Relaxed structures from a DFT study of these cases:
- tricarbonyl(trimethylenemethane)ruthenium adsorbed on a full inhibitor layer of pyridine (bound by pyridine → C5H4N* + ½ H2; 4.7 per nm²) on bare W(110)
- the reaction Ru(tmm)(CO)3 → C7H5O3Ru* + H* (by C-H scission; Ru(tmm)(CO)3 = tricarbonyl(trimethylenemethane)ruthenium) at a full inhibitor layer of pyridine (bound by pyridine → C5H4N* + ½ H2; 4.7 per nm²) on bare W(110)
- the reaction Ru(tmm)(CO)3 → Ru(tmm)(CO)2* + CO* (Ru(tmm)(CO)3 = tricarbonyl(trimethylenemethane)ruthenium) at a full inhibitor layer of pyridine (bound by pyridine → C5H4N* + ½ H2; 4.7 per nm²) on bare W(110)
- the reaction [C5H4N]* + Ru(tmm)(CO)3 → [C5H4N]Ru(tmm)(CO)2* + CO (Ru(tmm)(CO)3 = tricarbonyl(trimethylenemethane)ruthenium) at a full inhibitor layer of pyridine (bound by pyridine → C5H4N* + ½ H2; 4.7 per nm²) on bare W(110)
- tricarbonyl(trimethylenemethane)ruthenium adsorbed on a full inhibitor layer of pyridine (bound by pyridine → C5H4N* + ½ H2; 4.7 per nm²), less one molecule per cell, on bare W(110)
- the reaction Ru(tmm)(CO)3 → C7H5O3Ru* + H* (by C-H scission; Ru(tmm)(CO)3 = tricarbonyl(trimethylenemethane)ruthenium) at a full inhibitor layer of pyridine (bound by pyridine → C5H4N* + ½ H2; 4.7 per nm²), less one molecule per cell, on bare W(110)
- the reaction [C5H4N]* + Ru(tmm)(CO)3 → [C5H4N]Ru(tmm)(CO)2* + CO (Ru(tmm)(CO)3 = tricarbonyl(trimethylenemethane)ruthenium) at a full inhibitor layer of pyridine (bound by pyridine → C5H4N* + ½ H2; 4.7 per nm²), less one molecule per cell, on bare W(110)
- the reaction Ru(tmm)(CO)3 → Ru(tmm)(CO)2* + CO* (Ru(tmm)(CO)3 = tricarbonyl(trimethylenemethane)ruthenium) at a full inhibitor layer of pyridine (bound by pyridine → C5H4N* + ½ H2; 4.7 per nm²), less one molecule per cell, on bare W(110)

They can include metastable forms and reference structures, such as a clean host or a free molecule. Learned potentials proposed many of the starting structures, and made any amorphous part.

A slab (C42H34N7O3RuW84), relaxed in r2SCAN+rVV10 with the first 42 atoms held:
171
Lattice="12.9382 0 0 -5.9863 11.47 0 0 0 30" pbc="T T F"
W 3.862 0.273 6
W 11.586 0.819 6
W 6.373 1.365 6
W 1.159 1.912 6
W 8.883 2.458 6
W 3.669 3.004 6
W -1.545 3.55 6
W 6.179 4.096 6
W 0.965 4.643 6
W 8.69 5.189 6
W 3.476 5.735 6
W -1.738 6.281 6
W 5.986 6.827 6
W 0.772 7.374 6
W 8.497 7.92 6
W 3.283 8.466 6
W -1.931 9.012 6
W 5.793 9.558 6
W 0.579 10.104 6
W -4.635 10.651 6
W 3.09 11.197 6
W 0 0 8.235
W 7.724 0.546 8.235
W 2.51 1.092 8.235
W 10.235 1.639 8.235
W 5.021 2.185 8.235
W -0.193 2.731 8.235
W 7.531 3.277 8.235
W 2.317 3.823 8.235
W 10.042 4.37 8.235
W 4.828 4.916 8.235
W -0.386 5.462 8.235
W 7.338 6.008 8.235
W 2.124 6.554 8.235
W -3.09 7.101 8.235
W 4.635 7.647 8.235
W -0.579 8.193 8.235
W 7.145 8.739 8.235
W 1.931 9.285 8.235
W -3.283 9.832 8.235
W 4.441 10.378 8.235
W -0.772 10.924 8.235
W 3.273 8.477 10.449
W 5.801 9.546 10.44
W -4.63 10.625 10.447
W 3.856 0.271 10.48
W 11.577 0.814 10.486
W 6.366 1.362 10.487
W 1.162 1.898 10.471
W 8.872 2.454 10.475
W 3.686 3.037 10.472
W -1.543 3.543 10.483
W 6.203 4.102 10.481
W 0.976 4.626 10.452
W 8.709 5.188 10.462
W 3.477 5.751 10.496
W -1.738 6.279 10.473
W 5.994 6.825 10.489
W 0.769 7.382 10.47
W 8.501 7.926 10.469
W -1.912 9.006 10.469
W 0.572 10.112 10.478
W 3.098 11.188 10.461
W 2.501 1.091 12.582
W 2.286 3.784 12.636
W -0.371 5.452 12.612
W 6.92 11.46 12.64
W 7.817 0.527 12.688
W 10.259 1.674 12.694
W 5.047 2.181 12.657
W -0.191 2.788 12.681
W 7.543 3.267 12.654
W 9.976 4.388 12.668
W 4.839 4.891 12.749
W 7.277 6.008 12.696
W 2.143 6.569 12.671
W -3.124 7.12 12.656
W 4.646 7.701 12.657
W -0.588 8.218 12.659
W 7.126 8.747 12.688
W 1.883 9.261 12.683
W -3.261 9.862 12.726
W 4.455 10.379 12.668
W -0.831 10.9 12.687
C -1.349 6.563 14.189
N 5.531 0.842 14.339
C 6.783 1.577 14.282
N -2.578 5.8 14.331
C -0.247 1.156 14.425
C 3.481 4.524 14.427
N 11.523 1.943 14.455
N 2.35 5.344 14.458
C 6.049 6.02 14.531
N 5.002 6.945 14.597
C 2.394 10.242 14.555
N 7.637 9.146 14.742
C -3.96 9.447 14.723
N 3.748 10.543 14.683
H -0.048 7.962 15.226
C -0.955 7.364 15.323
H 3.917 0.214 15.485
C 7.268 2.099 15.528
H 8.234 2.593 15.509
H 4.616 3.098 15.528
H 10.343 3.297 15.502
H 0.638 5.919 15.496
H 1.447 0.517 15.587
C 4.872 0.716 15.553
C 0.536 1.105 15.615
C 11.207 2.654 15.591
C 3.728 3.706 15.554
H 8.898 5.098 15.616
C 1.518 5.301 15.554
C 9.758 5.748 15.573
H 0.549 10.093 15.632
H 7.124 4.573 15.679
C 6.404 5.375 15.734
H 3.493 7.841 15.698
C 1.611 10.29 15.723
C 4.347 7.173 15.765
H 5.887 8.878 15.78
C 6.94 9.083 15.88
C 4.281 10.872 15.872
H 5.335 11.113 15.877
C -3.33 9.604 15.97
H -2.265 9.786 15.99
C -1.612 7.299 16.517
C 5.39 1.171 16.722
C 6.622 1.887 16.714
C 2.929 3.722 16.669
C 1.791 4.545 16.657
C -2.73 6.431 16.656
C 0.122 1.702 16.777
C -1.036 2.514 16.755
C 5.829 5.701 16.941
C 4.76 6.607 16.946
C 2.162 10.612 16.95
C 3.525 10.909 17.027
C 7.528 9.278 17.115
C -4.042 9.532 17.157
H -1.287 7.903 17.356
H 3.17 3.108 17.529
H 1.106 4.582 17.495
H 4.842 1.002 17.641
H 7.06 2.233 17.643
H -1.368 3.053 17.634
H -3.26 6.342 17.595
H 0.98 7.748 17.609
H 0.695 1.586 17.69
H 1.537 10.652 17.835
H 6.144 5.213 17.856
H 4.227 6.828 17.86
H 6.923 9.226 18.012
H 3.995 11.188 17.961
H -3.537 9.676 18.104
H 2.664 8.144 18.209
C 1.692 7.722 18.425
H -0.524 6.351 18.972
O -1.4 10.091 19.267
C 1.569 6.701 19.417
C -0.562 9.444 19.707
C 0.224 6.353 19.756
H 3.465 7.191 20.354
Ru 0.883 8.408 20.394
C 2.463 6.818 20.526
H 0.054 5.674 20.583
C 2.076 9.884 20.602
O 2.822 10.749 20.692
H 2.342 6.148 21.368
C 0.27 8.306 22.207
O -0.098 8.211 23.286

A slab (C42H34N7O3RuW84), relaxed in r2SCAN+rVV10 with the first 42 atoms held:
171
Lattice="12.9382 0 0 -5.9863 11.47 0 0 0 30" pbc="T T F"
W 3.862 0.273 6
W 11.586 0.819 6
W 6.373 1.365 6
W 1.159 1.912 6
W 8.883 2.458 6
W 3.669 3.004 6
W -1.545 3.55 6
W 6.179 4.096 6
W 0.965 4.643 6
W 8.69 5.189 6
W 3.476 5.735 6
W -1.738 6.281 6
W 5.986 6.827 6
W 0.772 7.374 6
W 8.497 7.92 6
W 3.283 8.466 6
W -1.931 9.012 6
W 5.793 9.558 6
W 0.579 10.104 6
W -4.635 10.651 6
W 3.09 11.197 6
W 0 0 8.235
W 7.724 0.546 8.235
W 2.51 1.092 8.235
W 10.235 1.639 8.235
W 5.021 2.185 8.235
W -0.193 2.731 8.235
W 7.531 3.277 8.235
W 2.317 3.823 8.235
W 10.042 4.37 8.235
W 4.828 4.916 8.235
W -0.386 5.462 8.235
W 7.338 6.008 8.235
W 2.124 6.554 8.235
W -3.09 7.101 8.235
W 4.635 7.647 8.235
W -0.579 8.193 8.235
W 7.145 8.739 8.235
W 1.931 9.285 8.235
W -3.283 9.832 8.235
W 4.441 10.378 8.235
W -0.772 10.924 8.235
W 3.272 8.477 10.448
W 5.8 9.546 10.437
W -4.629 10.624 10.445
W 3.857 0.273 10.479
W 11.577 0.813 10.483
W 6.366 1.362 10.489
W 1.162 1.898 10.47
W 8.87 2.454 10.474
W 3.686 3.038 10.472
W -1.544 3.541 10.482
W 6.203 4.103 10.481
W 0.974 4.625 10.454
W 8.709 5.188 10.464
W 3.476 5.75 10.496
W -1.739 6.279 10.474
W 5.997 6.826 10.489
W 0.771 7.382 10.472
W 8.501 7.925 10.472
W -1.912 9.007 10.469
W 0.572 10.113 10.478
W 3.097 11.188 10.461
W 2.499 1.091 12.581
W 2.282 3.784 12.637
W -0.373 5.45 12.609
W 4.646 7.7 12.647
W 6.922 11.454 12.631
W 7.817 0.53 12.69
W 10.259 1.67 12.692
W 5.044 2.182 12.658
W -0.193 2.784 12.683
W 7.542 3.269 12.655
W 9.979 4.388 12.665
W 7.273 6.007 12.704
W 2.141 6.564 12.674
W -3.124 7.123 12.662
W -0.586 8.214 12.656
W 7.13 8.748 12.695
W 1.884 9.26 12.686
W -3.257 9.862 12.715
W 4.459 10.375 12.665
W -0.829 10.899 12.687
W 4.842 4.896 12.75
C -1.343 6.582 14.198
N 5.528 0.84 14.34
C 6.779 1.581 14.282
N -2.561 5.798 14.326
C -0.244 1.131 14.423
C 3.508 4.507 14.426
N 2.345 5.286 14.443
N 11.528 1.919 14.455
C 6.04 6.046 14.548
N 4.984 6.963 14.59
C 2.412 10.226 14.564
C -3.923 9.391 14.707
N 3.771 10.5 14.682
N 7.673 9.096 14.759
H -0.003 7.89 15.298
H 0.566 5.736 15.434
C -0.915 7.299 15.374
H 3.924 0.194 15.492
C 7.255 2.117 15.525
H 8.214 2.625 15.505
H 10.338 3.251 15.52
C 1.48 5.17 15.512
H 1.442 0.467 15.584
C 4.873 0.708 15.555
C 0.531 1.056 15.617
C 11.201 2.605 15.603
H 4.699 3.147 15.553
C 3.777 3.704 15.561
H 8.917 5.052 15.585
C 9.784 5.694 15.569
H 7.121 4.645 15.748
C 4.311 7.212 15.742
H 3.455 7.873 15.652
H 0.57 10.138 15.653
C 1.637 10.314 15.734
C 6.389 5.437 15.771
H 5.963 8.802 15.859
C 7.018 9.013 15.921
C -3.248 9.526 15.931
H -2.181 9.695 15.912
C 4.324 10.817 15.864
H 5.385 11.023 15.858
C 1.765 4.42 16.614
C -1.544 7.16 16.576
C 5.391 1.166 16.723
C 6.613 1.9 16.712
C 2.955 3.672 16.657
C -2.68 6.311 16.68
C 0.104 1.628 16.786
C -1.055 2.438 16.771
C 4.717 6.681 16.943
C 5.796 5.788 16.965
C 2.204 10.649 16.952
C 3.575 10.896 17.022
C 7.649 9.194 17.139
C -3.92 9.446 17.141
H 1.042 4.39 17.422
H 3.209 3.066 17.519
H -1.169 7.677 17.452
H 4.846 0.993 17.644
H 7.044 2.26 17.639
H -3.193 6.17 17.623
H 0.667 1.492 17.703
H -1.397 2.955 17.658
H 1.476 6.736 17.771
H 4.182 6.943 17.846
H 1.581 10.75 17.835
H 6.114 5.33 17.895
H 4.061 11.173 17.949
H 1.221 8.536 18.022
H 7.073 9.125 18.054
H -3.382 9.571 18.074
C 1.476 7.577 18.454
O -1.126 4.729 19.491
H 2.532 5.386 19.523
C 2.345 7.544 19.589
C -0.541 5.649 19.845
O -1.705 9.281 20.096
H 1.942 9.603 20.135
C 2.511 6.25 20.178
C -0.91 8.467 20.232
Ru 0.474 7.164 20.414
C 2.181 8.618 20.518
H 3.065 6.164 21.104
H 2.727 8.589 21.453
C 0.285 6.871 22.298
O 0.209 6.701 23.427

A slab (C42H34N7O3RuW84), relaxed in r2SCAN+rVV10 with the first 42 atoms held:
171
Lattice="12.9382 0 0 -5.9863 11.47 0 0 0 30" pbc="T T F"
W 3.862 0.273 6
W 11.586 0.819 6
W 6.373 1.365 6
W 1.159 1.912 6
W 8.883 2.458 6
W 3.669 3.004 6
W -1.545 3.55 6
W 6.179 4.096 6
W 0.965 4.643 6
W 8.69 5.189 6
W 3.476 5.735 6
W -1.738 6.281 6
W 5.986 6.827 6
W 0.772 7.374 6
W 8.497 7.92 6
W 3.283 8.466 6
W -1.931 9.012 6
W 5.793 9.558 6
W 0.579 10.104 6
W -4.635 10.651 6
W 3.09 11.197 6
W 0 0 8.235
W 7.724 0.546 8.235
W 2.51 1.092 8.235
W 10.235 1.639 8.235
W 5.021 2.185 8.235
W -0.193 2.731 8.235
W 7.531 3.277 8.235
W 2.317 3.823 8.235
W 10.042 4.37 8.235
W 4.828 4.916 8.235
W -0.386 5.462 8.235
W 7.338 6.008 8.235
W 2.124 6.554 8.235
W -3.09 7.101 8.235
W 4.635 7.647 8.235
W -0.579 8.193 8.235
W 7.145 8.739 8.235
W 1.931 9.285 8.235
W -3.283 9.832 8.235
W 4.441 10.378 8.235
W -0.772 10.924 8.235
W 3.283 8.48 10.443
W -4.631 10.625 10.442
W 3.881 0.271 10.483
W 11.578 0.82 10.487
W 6.38 1.354 10.47
W 1.152 1.911 10.485
W 8.867 2.467 10.46
W 3.686 2.999 10.469
W -1.542 3.546 10.509
W 6.174 4.094 10.516
W 0.964 4.616 10.452
W 8.708 5.192 10.45
W 3.468 5.733 10.488
W -1.753 6.283 10.465
W 5.999 6.845 10.484
W 0.773 7.364 10.478
W 8.494 7.931 10.475
W -1.909 9.005 10.469
W 5.799 9.555 10.462
W 0.57 10.106 10.462
W 3.109 11.181 10.451
W 7.785 0.537 12.615
W 2.466 1.02 12.594
W 7.569 3.284 12.631
W -0.322 5.437 12.629
W 2.126 6.556 12.624
W -3.117 7.108 12.642
W 4.637 7.675 12.638
W -0.589 8.207 12.648
W 12.88 0.02 12.673
W 10.237 1.677 12.693
W 2.424 3.781 12.679
W 9.978 4.387 12.665
W 4.907 4.96 12.728
W 7.308 6.04 12.68
W 7.147 8.759 12.722
W 1.862 9.273 12.66
W -3.241 9.858 12.716
W 4.431 10.382 12.697
W -0.818 10.911 12.689
W 4.945 2.243 12.799
W -0.181 2.718 12.766
H 5.363 3.618 13.923
C 6.866 1.61 14.181
C 1.393 4.976 14.18
C -1.388 6.645 14.179
C 3.26 2.321 14.254
N -2.475 5.712 14.341
N 5.682 0.817 14.416
H 2.713 1.283 14.433
N 0.278 4.107 14.395
C 6.13 6.142 14.547
C 12.282 0.934 14.552
N 5.013 6.974 14.62
C 2.331 10.021 14.608
N 11.015 1.494 14.691
C -3.85 9.396 14.718
N 7.761 9.056 14.791
N 3.684 10.252 14.751
H 8.207 3.006 15.112
H 2.643 6.478 15.052
C 1.799 5.826 15.242
H -0.087 8.001 15.235
C 7.37 2.34 15.314
C -0.973 7.379 15.329
H 1.021 0.183 15.61
C 3.226 2.81 15.584
C 9.944 5.546 15.606
C 5.241 0.649 15.666
C 0.064 0.666 15.732
C -0.237 4.058 15.671
H 4.922 4.14 15.665
H 9.257 4.718 15.694
H 7.462 4.98 15.74
H 0.477 9.875 15.665
H -1.042 3.363 15.815
C 6.642 5.674 15.776
C 4.436 7.262 15.815
H 3.566 7.903 15.775
C 1.548 9.99 15.774
H -1.6 11.464 15.761
C 10.519 1.741 15.923
H 6.108 8.66 15.925
C -3.168 9.576 15.929
H -2.109 9.775 15.885
H 9.514 2.125 15.962
C 7.147 8.925 15.965
C 4.234 10.346 15.962
H 5.298 10.511 15.986
C 4.023 3.851 16.193
H 2.366 1.031 16.464
C 1.24 5.769 16.486
C -1.609 7.264 16.534
C 6.937 2.127 16.574
H 3.472 4.712 16.551
C 2.538 2.083 16.659
C 0.227 4.809 16.705
C -2.632 6.299 16.679
C 5.805 1.254 16.819
C -0.443 0.928 16.992
H 1.645 2.559 17.047
C 6.132 6.071 16.996
C 4.972 6.85 17.013
C 2.122 10.07 17.036
C 11.222 1.49 17.085
C 3.498 10.235 17.134
C 7.784 9.136 17.178
C -3.809 9.476 17.157
H 1.595 6.407 17.288
H 7.441 2.602 17.408
H -1.272 7.839 17.389
H -3.091 6.106 17.64
H 5.853 0.603 17.686
H -0.217 4.677 17.683
H 0.132 0.682 17.878
H 6.6 5.752 17.919
H 4.502 7.158 17.939
H 1.507 10.006 17.928
H 10.758 1.707 18.038
Ru 4.17 2.587 18.001
H 7.228 9.029 18.101
H -3.264 9.646 18.08
H 4.004 10.304 18.088
C 2.973 3.727 18.885
C 5.657 3.34 18.968
C 3.827 1.087 19.144
O 2.247 4.423 19.44
O 6.472 3.814 19.626
O 3.543 0.167 19.771

A slab (C42H34N7O3RuW84), relaxed in r2SCAN+rVV10 with the first 42 atoms held:
171
Lattice="12.9382 0 0 -5.9863 11.47 0 0 0 30" pbc="T T F"
W 3.862 0.273 6
W 11.586 0.819 6
W 6.373 1.365 6
W 1.159 1.912 6
W 8.883 2.458 6
W 3.669 3.004 6
W -1.545 3.55 6
W 6.179 4.096 6
W 0.965 4.643 6
W 8.69 5.189 6
W 3.476 5.735 6
W -1.738 6.281 6
W 5.986 6.827 6
W 0.772 7.374 6
W 8.497 7.92 6
W 3.283 8.466 6
W -1.931 9.012 6
W 5.793 9.558 6
W 0.579 10.104 6
W -4.635 10.651 6
W 3.09 11.197 6
W 0 0 8.235
W 7.724 0.546 8.235
W 2.51 1.092 8.235
W 10.235 1.639 8.235
W 5.021 2.185 8.235
W -0.193 2.731 8.235
W 7.531 3.277 8.235
W 2.317 3.823 8.235
W 10.042 4.37 8.235
W 4.828 4.916 8.235
W -0.386 5.462 8.235
W 7.338 6.008 8.235
W 2.124 6.554 8.235
W -3.09 7.101 8.235
W 4.635 7.647 8.235
W -0.579 8.193 8.235
W 7.145 8.739 8.235
W 1.931 9.285 8.235
W -3.283 9.832 8.235
W 4.441 10.378 8.235
W -0.772 10.924 8.235
W 3.283 8.482 10.443
W -4.63 10.626 10.441
W 3.112 11.182 10.45
W 3.881 0.267 10.479
W 11.578 0.822 10.491
W 6.383 1.354 10.464
W 1.152 1.912 10.486
W 8.866 2.468 10.461
W 3.688 2.997 10.46
W -1.544 3.547 10.515
W 6.177 4.096 10.512
W 0.964 4.615 10.451
W 8.705 5.189 10.458
W 3.472 5.731 10.488
W -1.754 6.282 10.467
W 5.999 6.847 10.483
W 0.774 7.363 10.48
W 8.492 7.93 10.475
W -1.908 9.002 10.469
W 5.799 9.558 10.462
W 0.572 10.104 10.46
W 7.785 0.539 12.616
W 2.473 1.02 12.595
W -0.317 5.438 12.634
W 2.131 6.559 12.623
W -3.114 7.11 12.645
W 4.633 7.686 12.64
W -0.587 8.204 12.649
W 12.88 0.025 12.67
W 10.232 1.686 12.706
W 7.545 3.284 12.659
W 2.434 3.776 12.679
W 9.961 4.387 12.672
W 4.889 4.973 12.709
W 7.304 6.054 12.683
W 7.146 8.765 12.725
W 1.863 9.273 12.664
W -3.243 9.853 12.713
W 4.431 10.388 12.702
W -0.818 10.903 12.683
W 4.967 2.195 12.757
W -0.183 2.721 12.772
H 5.742 3.615 13.71
C 6.896 1.542 14.228
C 3.301 2.34 14.219
C 1.413 4.965 14.176
C -1.388 6.636 14.18
N -2.489 5.718 14.344
N 5.669 0.812 14.422
H 2.738 1.304 14.419
N 0.278 4.121 14.397
C 12.308 0.929 14.553
C 6.121 6.179 14.551
N 5.015 7.024 14.632
C 2.34 10.019 14.612
N 11.05 1.509 14.701
C -3.842 9.395 14.717
N 7.767 9.066 14.795
N 3.691 10.262 14.755
H 2.708 6.43 15.045
H 8.255 2.874 15.211
C 1.839 5.813 15.234
H -0.075 7.983 15.235
C -0.971 7.374 15.328
C 7.404 2.224 15.387
C 3.267 2.862 15.532
H 1.05 0.161 15.592
H 5.065 4.03 15.567
C 9.921 5.568 15.607
H 4.278 0.05 15.706
C 5.178 0.646 15.653
C 0.101 0.657 15.726
C -0.25 4.106 15.669
H 9.218 4.753 15.693
H 7.423 4.972 15.735
H 0.486 9.866 15.67
H -1.075 3.435 15.815
C 6.626 5.695 15.777
C 4.441 7.311 15.826
H 3.564 7.943 15.787
C 1.556 9.989 15.779
C 10.579 1.771 15.942
H 6.113 8.699 15.936
C -3.155 9.577 15.925
H -2.095 9.771 15.877
H 9.589 2.184 15.999
C 7.155 8.95 15.972
C 4.239 10.377 15.966
H 5.301 10.55 15.989
C 4.141 3.859 16.105
H 2.3 1.163 16.44
H 3.674 4.783 16.426
C 1.274 5.782 16.475
C -1.613 7.273 16.53
C 6.942 1.988 16.633
C 2.528 2.207 16.615
C 0.226 4.859 16.696
C -2.649 6.322 16.677
C 5.75 1.186 16.831
C -0.385 0.929 16.99
H 1.658 2.738 16.985
C 6.129 6.1 16.999
C 4.979 6.893 17.023
C 2.129 10.091 17.038
C 11.291 1.51 17.095
C 3.503 10.272 17.138
C 7.798 9.162 17.181
C -3.793 9.49 17.155
H 1.643 6.416 17.273
H -1.271 7.847 17.384
H 7.46 2.401 17.491
H -3.116 6.142 17.637
H 5.713 0.531 17.696
H -0.233 4.756 17.671
H 0.199 0.68 17.87
H 6.594 5.771 17.92
H 1.514 10.032 17.93
Ru 4.177 2.65 17.957
H 4.512 7.2 17.952
H 10.841 1.741 18.053
H 7.242 9.066 18.106
H -3.245 9.661 18.076
H 4.006 10.361 18.092
C 3.054 3.884 18.812
C 5.688 3.342 18.934
C 3.7 1.212 19.131
O 2.387 4.626 19.383
O 6.506 3.796 19.603
O 3.315 0.339 19.771

A slab (C35H28N7W84), relaxed in r2SCAN+rVV10 with the first 42 atoms held:
154
Lattice="12.9382 0 0 -5.9863 11.47 0 0 0 25" pbc="T T F"
W 3.862 0.273 6
W 11.586 0.819 6
W 6.373 1.365 6
W 1.159 1.912 6
W 8.883 2.458 6
W 3.669 3.004 6
W -1.545 3.55 6
W 6.179 4.096 6
W 0.965 4.643 6
W 8.69 5.189 6
W 3.476 5.735 6
W -1.738 6.281 6
W 5.986 6.827 6
W 0.772 7.374 6
W 8.497 7.92 6
W 3.283 8.466 6
W -1.931 9.012 6
W 5.793 9.558 6
W 0.579 10.104 6
W -4.635 10.651 6
W 3.09 11.197 6
W 0 0 8.235
W 7.724 0.546 8.235
W 2.51 1.092 8.235
W 10.235 1.639 8.235
W 5.021 2.185 8.235
W -0.193 2.731 8.235
W 7.531 3.277 8.235
W 2.317 3.823 8.235
W 10.042 4.37 8.235
W 4.828 4.916 8.235
W -0.386 5.462 8.235
W 7.338 6.008 8.235
W 2.124 6.554 8.235
W -3.09 7.101 8.235
W 4.635 7.647 8.235
W -0.579 8.193 8.235
W 7.145 8.739 8.235
W 1.931 9.285 8.235
W -3.283 9.832 8.235
W 4.441 10.378 8.235
W -0.772 10.924 8.235
W 1.151 1.918 10.439
W 6.2 4.077 10.445
W 3.869 0.297 10.5
W 11.579 0.816 10.471
W 6.362 1.346 10.496
W 8.869 2.459 10.454
W 3.667 3.014 10.461
W -1.561 3.546 10.482
W 0.975 4.652 10.464
W 8.699 5.186 10.475
W 3.477 5.743 10.48
W -1.743 6.27 10.488
W 5.996 6.82 10.46
W 0.758 7.378 10.491
W 8.481 7.928 10.471
W 3.282 8.448 10.474
W -1.927 9.022 10.501
W 5.782 9.559 10.465
W 0.586 10.11 10.45
W -4.637 10.647 10.485
W 3.111 11.2 10.457
W 2.503 1.131 12.645
W -0.127 2.7 12.633
W 7.548 3.273 12.643
W 2.258 3.835 12.636
W 1.888 9.244 12.634
W 4.414 10.356 12.627
W 7.783 0.555 12.653
W 10.222 1.61 12.711
W 4.985 2.246 12.728
W 10.033 4.329 12.667
W 4.857 4.948 12.678
W -0.401 5.453 12.659
W 7.341 5.965 12.665
W 2.143 6.544 12.747
W -3.141 7.177 12.688
W 4.685 7.648 12.663
W -0.607 8.163 12.67
W 7.177 8.811 12.701
W -3.256 9.903 12.658
W 6.925 11.456 12.653
W -0.686 10.842 12.75
C 6.533 1.852 14.236
N -1.876 5.321 14.323
C -1.63 6.753 14.269
C 2.648 8.067 14.34
N 3.899 8.801 14.277
C -2.304 11.266 14.252
N 6.487 0.404 14.364
N 3.825 1.233 14.356
C -0.553 1.574 14.455
N 2.592 4.909 14.503
C 3.963 5.182 14.57
C 7.907 6.838 14.57
N 11.009 1.433 14.66
N 7.511 8.163 14.711
H 5.258 10.058 15.233
H 1.351 1.454 15.426
C 6.874 2.594 15.422
H 6.829 3.677 15.363
H -2.872 9.509 15.395
C 4.344 9.495 15.386
H 10.934 3.613 15.507
H 0.796 4.533 15.473
C -1.759 4.665 15.54
C -1.249 7.379 15.504
H -1.062 8.448 15.486
C -2.7 10.58 15.452
C 0.285 1.359 15.566
C 3.753 1.833 15.598
H 3.99 2.888 15.608
C 1.839 4.778 15.636
H 8.652 5.136 15.633
C 2.069 7.949 15.628
H 0.721 10.214 15.593
C 0.789 11.295 15.583
C 8.316 6.16 15.733
H 1.175 7.347 15.711
H 9.421 1.155 15.949
C 10.499 1.219 15.885
C 4.508 5.445 15.858
H 5.553 5.724 15.925
C 7.498 8.766 15.912
H 7.23 9.817 15.92
C 7.129 1.973 16.612
C 3.711 9.415 16.591
C 7.083 0.553 16.69
C 3.458 1.143 16.73
C -1.417 5.296 16.693
C -1.139 6.69 16.677
C 2.574 8.588 16.733
C -2.813 11.222 16.652
C -0.233 1.11 16.831
C 2.381 4.93 16.881
C 11.317 1.066 16.991
C 3.744 5.294 16.988
C 8.275 6.769 16.977
C 7.857 8.098 17.067
H 4.115 9.971 17.427
H 7.331 2.562 17.5
H -3.084 10.662 17.54
H 7.262 0.034 17.623
H -1.368 4.719 17.608
H -0.869 7.208 17.59
H 0.434 0.978 17.676
H 3.449 1.671 17.675
H 2.092 8.475 17.697
H 1.756 4.801 17.755
H 8.584 6.226 17.863
H 10.863 0.907 17.962
H 4.184 5.458 17.966
H 7.823 8.621 18.015
